Relaxed structures: V5Se2S2

Films of V5Se2S2 with (001) faces were cut to different thicknesses. Each has the bulk's composition, and bare surfaces. Indices refer to the conventional cell of the ordered crystal (C2/m). The in-plane lattice was held at the bulk's, and all atoms relaxed.

The (001) surface of V5Se2S2 (C2/m), 6.4 Å film, spin-polarized, relaxed in r2SCAN (doubtful):
9
Lattice="6.5567 -0.0141 0 -0.7958 3.145 0 0 0 17.5032" pbc="T T F"
Se 1.224 1.983 6.416
V 5.611 3.093 6.854
S 4.396 1.112 7.404
V 2.323 0.588 8.311
V -0.107 1.646 8.752
V 4.021 2.69 9.192
S 1.947 2.166 10.1
V 0.732 0.185 10.649
Se 5.119 1.295 11.088

The (001) surface of V5Se2S2 (C2/m), 6.4 Å film, spin-polarized, relaxed in PBEsol:
9
Lattice="6.4958 -0.0001 0 -0.7818 3.0897 0 0 0 17.5032" pbc="T T F"
Se 1.2 1.947 6.463
V 5.519 3.04 6.92
S 4.323 1.094 7.437
V 2.258 0.571 8.298
V -0.102 1.618 8.752
V 4.033 2.664 9.205
S 1.968 2.142 10.066
V 0.772 0.195 10.583
Se 5.091 1.288 11.04

The (001) surface of V5Se2S2 (C2/m), 12.9 Å film, relaxed in r2SCAN:
18
Lattice="6.5567 -0.0141 0 -0.7958 3.145 0 0 0 23.9429" pbc="T T F"
Se 1.092 1.95 6.387
V 5.507 3.067 6.988
S 4.289 1.085 7.388
V 2.207 0.558 8.248
V -0.128 1.641 8.74
V 4.047 2.697 9.184
S 1.922 2.16 9.975
V 0.798 0.202 10.799
Se 5.097 1.29 10.979
Se 1.935 0.49 12.964
V -0.323 1.591 13.144
S 4.314 2.765 13.968
V 2.189 2.227 14.759
V 0.604 0.153 15.203
V 4.826 1.221 15.695
S 2.743 0.694 16.554
V 0.729 1.858 16.955
Se 5.144 2.975 17.556

The (001) surface of V5Se2S2 (C2/m), 12.9 Å film, relaxed in PBEsol:
18
Lattice="6.4958 -0.0001 0 -0.7818 3.0897 0 0 0 23.9429" pbc="T T F"
Se 1.167 1.939 6.444
V 5.51 3.038 6.978
S 4.302 1.089 7.42
V 2.25 0.569 8.295
V -0.093 1.62 8.752
V 4.013 2.659 9.218
S 1.924 2.131 10.022
V 0.815 0.206 10.817
Se 5.048 1.277 10.978
Se 1.922 0.486 12.965
V -0.341 1.558 13.126
S 4.265 2.723 13.921
V 2.176 2.194 14.725
V 0.568 0.144 15.191
V 4.721 1.195 15.648
S 2.668 0.675 16.523
V 0.679 1.816 16.964
Se 5.022 2.914 17.499

The (001) surface of V5Se2S2 (C2/m), 19.3 Å film, relaxed in r2SCAN:
27
Lattice="6.5567 -0.0141 0 -0.7958 3.145 0 0 0 30.3825" pbc="T T F"
Se 1.114 1.955 6.353
V 5.524 3.071 6.951
S 4.309 1.09 7.366
V 2.22 0.562 8.21
V -0.112 1.645 8.706
V 4.067 2.702 9.166
S 1.941 2.164 9.945
V 0.822 0.208 10.743
Se 5.116 1.295 10.958
Se 1.894 0.479 12.922
V -0.367 1.58 13.172
S 4.271 2.754 13.93
V 2.146 2.216 14.699
V 0.582 0.147 15.191
V 4.779 1.209 15.684
S 2.655 0.672 16.452
V 0.736 1.859 17.21
Se 5.032 2.946 17.461
Se 1.809 2.131 19.424
V 0.343 0.087 19.64
S 4.985 1.261 20.438
V 2.858 0.723 21.217
V 0.481 1.795 21.676
V 4.706 2.864 22.173
S 2.616 2.335 23.017
V 1.401 0.355 23.431
Se 5.811 1.47 24.029

The (001) surface of V5Se2S2 (C2/m), 19.3 Å film, relaxed in PBEsol:
27
Lattice="6.4958 -0.0001 0 -0.7818 3.0897 0 0 0 30.3825" pbc="T T F"
Se 1.178 1.942 6.443
V 5.513 3.039 6.973
S 4.313 1.091 7.423
V 2.255 0.571 8.285
V -0.086 1.622 8.75
V 4.026 2.662 9.228
S 1.934 2.133 10.019
V 0.831 0.21 10.796
Se 5.059 1.28 10.985
Se 1.909 0.483 12.945
V -0.355 1.554 13.165
S 4.25 2.719 13.917
V 2.153 2.188 14.705
V 0.577 0.146 15.191
V 4.716 1.193 15.677
S 2.618 0.662 16.466
V 0.727 1.828 17.218
Se 4.959 2.899 17.437
Se 1.809 2.102 19.398
V 0.324 0.082 19.586
S 4.934 1.248 20.364
V 2.842 0.719 21.154
V 0.459 1.76 21.633
V 4.613 2.811 22.097
S 2.556 2.29 22.959
V 1.355 0.343 23.41
Se 5.691 1.44 23.939
